Relaxed crystal structures

VW7 (R-3m), relaxed in r2SCAN:
{"group": "R-3m", "cell": {"a": 8.894, "c": 10.915}, "sites": [["V", "6c", 0, 0, 0.1244], ["W", "6c", 0, 0, 0.3741], ["W", "18h", 0.1657, 0.8343, 0.2079], ["W", "18h", 0.1657, 0.8343, 0.9579]]}

W7Cr (R-3m), relaxed in r2SCAN:
{"group": "R-3m", "cell": {"a": 8.861, "c": 10.887}, "sites": [["W", "6c", 0, 0, 0.1271], ["W", "18h", 0.1649, 0.8351, 0.4578], ["W", "18h", 0.1652, 0.8348, 0.7076], ["Cr", "6c", 0, 0, 0.3756]]}
